Relaxed crystal structures

Ba3Tb2O5Cl2 (I4/mmm), relaxed in r2SCAN+rVV10:
{"group": "I4/mmm", "cell": {"a": 4.427, "c": 24.797}, "sites": [["Ba", "2a", 0, 0, 0], ["Ba", "4e", 0, 0, 0.1626], ["Tb", "4e", 0, 0, 0.4138], ["O", "2b", 0, 0, 0.5], ["O", "8g", 0, 0.5, 0.0979], ["Cl", "4e", 0, 0, 0.2939]]}

BaTb2NiO5 (Immm), relaxed in r2SCAN+rVV10:
{"group": "Immm", "cell": {"a": 3.756, "b": 5.751, "c": 11.32}, "sites": [["Ni", "2a", 0, 0, 0], ["Ba", "2c", 0.5, 0.5, 0], ["Tb", "4j", 0.5, 0, 0.2024], ["O", "8l", 0, 0.24, 0.148], ["O", "2b", 0.5, 0, 0]]}

Ba3Tb2O5I2 (I4/mmm), relaxed in r2SCAN+rVV10:
{"group": "I4/mmm", "cell": {"a": 4.478, "c": 27.456}, "sites": [["Ba", "2a", 0, 0, 0], ["Ba", "4e", 0, 0, 0.1444], ["Tb", "4e", 0, 0, 0.4226], ["O", "2b", 0, 0, 0.5], ["O", "8g", 0, 0.5, 0.0866], ["I", "4e", 0, 0, 0.2982]]}

Ba2Tb2(CN2)5 (Cmcm), relaxed in r2SCAN+rVV10:
{"group": "Cmcm", "cell": {"a": 18.705, "b": 7.353, "c": 10.307}, "sites": [["Ba", "8e", 0.1912, 0, 0], ["Tb", "8e", 0.4021, 0, 0], ["C", "4c", 0, 0.4068, 0.25], ["C", "8g", 0.1854, 0.3439, 0.25], ["C", "8g", 0.3845, 0.2529, 0.25], ["N", "8f", 0, 0.4068, 0.1312], ["N", "16h", 0.1854, 0.3425, 0.1307], ["N", "16h", 0.3837, 0.2534, 0.1312]]}

BaTbCuS3 (Cmcm), relaxed in r2SCAN+rVV10:
{"group": "Cmcm", "cell": {"a": 3.998, "b": 13.438, "c": 10.214}, "sites": [["Ba", "4c", 0, 0.7436, 0.25], ["Tb", "4a", 0, 0, 0], ["Cu", "4c", 0, 0.4674, 0.25], ["S", "8f", 0, 0.3671, 0.0644], ["S", "4c", 0, 0.0656, 0.25]]}

Ba3Tb8C4Cl14 (P-3), relaxed in r2SCAN+rVV10:
{"group": "P-3", "cell": {"a": 7.513, "c": 15.698}, "sites": [["C", "1a", 0, 0, 0], ["C", "3e", 0.5, 0, 0], ["Tb", "2d", "1/3", "2/3", 0.914], ["Tb", "6g", 0.1659, 0.3329, 0.0857], ["Cl", "2d", "1/3", "2/3", 0.199], ["Cl", "6g", 0.3325, 0.1682, 0.1943], ["Ba", "1b", 0, 0, 0.5], ["Ba", "2d", "1/3", "2/3", 0.4479], ["Cl", "6g", 0.3748, 0.0715, 0.4054]]}

Ba3Tb8C4Cl14 (P-3), relaxed in r2SCAN+rVV10:
{"group": "P-3", "cell": {"a": 7.51, "c": 15.091}, "sites": [["C", "1a", 0, 0, 0], ["C", "3e", 0.5, 0, 0], ["Tb", "2d", "1/3", "2/3", 0.9117], ["Tb", "6g", 0.1661, 0.3338, 0.0896], ["Cl", "2d", "1/3", "2/3", 0.2019], ["Cl", "6g", 0.3358, 0.1714, 0.2038], ["Ba", "1b", 0, 0, 0.5], ["Ba", "2d", "1/3", "2/3", 0.5584], ["Cl", "6g", 0.2998, -0.0788, 0.4036]]}

Ba2TbO3I (P4/nmm), relaxed in r2SCAN+rVV10:
{"group": "P4/nmm", "origin": 2, "cell": {"a": 4.448, "c": 16.117}, "sites": [["Ba", "2c", 0.25, 0.25, 0.9126], ["Ba", "2c", 0.25, 0.25, 0.6796], ["Tb", "2c", 0.25, 0.25, 0.199], ["O", "2c", 0.25, 0.25, 0.066], ["O", "4f", 0.75, 0.25, 0.2194], ["I", "2c", 0.25, 0.25, 0.4174]]}

Ba10Tb6O15I8 (Pmmm), relaxed in r2SCAN+rVV10:
{"group": "Pmmm", "cell": {"a": 4.507, "b": 13.298, "c": 18.006}, "sites": [["Ba", "1f", 0.5, 0.5, 0], ["Ba", "2o", 0.5, 0.1644, 0], ["Ba", "2t", 0.5, 0.5, 0.2116], ["Ba", "4v", 0.5, 0.1684, 0.2243], ["Ba", "1c", 0, 0, 0.5], ["Tb", "2q", 0, 0, 0.1192], ["Tb", "4u", 0, 0.3273, 0.1149], ["O", "1a", 0, 0, 0], ["O", "2m", 0, 0.2896, 0], ["O", "2s", 0.5, 0, 0.1334], ["O", "4v", 0.5, 0.333, 0.1259], ["O", "2r", 0, 0.5, 0.1097], ["O", "4u", 0, 0.1644, 0.1453], ["I", "2q", 0, 0, 0.3113], ["I", "4u", 0, 0.3426, 0.3054], ["I", "2p", 0.5, 0.1869, 0.5]]}

Ba10Tb6O15I8 (P2/m), relaxed in r2SCAN+rVV10:
{"group": "P2/m", "cell": {"a": 13.299, "b": 4.511, "c": 18.116, "beta": 91.51}, "sites": [["Ba", "1e", 0.5, 0.5, 0], ["Ba", "2n", 0.1647, 0.5, -0.0035], ["Ba", "2n", 0.506, 0.5, 0.2089], ["Ba", "2n", 0.1764, 0.5, 0.2201], ["Ba", "2n", 0.8408, 0.5, 0.2273], ["Ba", "1c", 0, 0, 0.5], ["Tb", "2m", 0.0038, 0, 0.1186], ["Tb", "2m", 0.3307, 0, 0.112], ["Tb", "2m", 0.6772, 0, 0.1159], ["O", "1a", 0, 0, 0], ["O", "2m", 0.2873, 0, -0.0017], ["O", "2n", 0.0033, 0.5, 0.1336], ["O", "2n", 0.3372, 0.5, 0.123], ["O", "2n", 0.6716, 0.5, 0.1251], ["O", "2m", 0.5035, 0, 0.1083], ["O", "2m", 0.1694, 0, 0.1433], ["O", "2m", 0.8411, 0, 0.1473], ["I", "2m", 0.0179, 0, 0.3117], ["I", "2m", 0.3517, 0, 0.3031], ["I", "2m", 0.6639, 0, 0.3016], ["I", "2n", 0.1809, 0.5, 0.537]]}

Ba3Tb2O5I2 (P42/mnm), relaxed in r2SCAN+rVV10:
{"group": "P4_2/mnm", "cell": {"a": 6.346, "c": 27.286}, "sites": [["Ba", "4f", 0.2325, 0.2325, 0], ["Ba", "8j", 0.2487, 0.2487, 0.1444], ["Tb", "8j", 0.2511, 0.2511, 0.4233], ["O", "4g", 0.8013, 0.1987, 0], ["O", "8h", 0, 0.5, 0.0857], ["O", "4e", 0, 0, 0.0928], ["O", "4e", 0, 0, 0.4201], ["I", "8j", 0.247, 0.247, 0.2983]]}
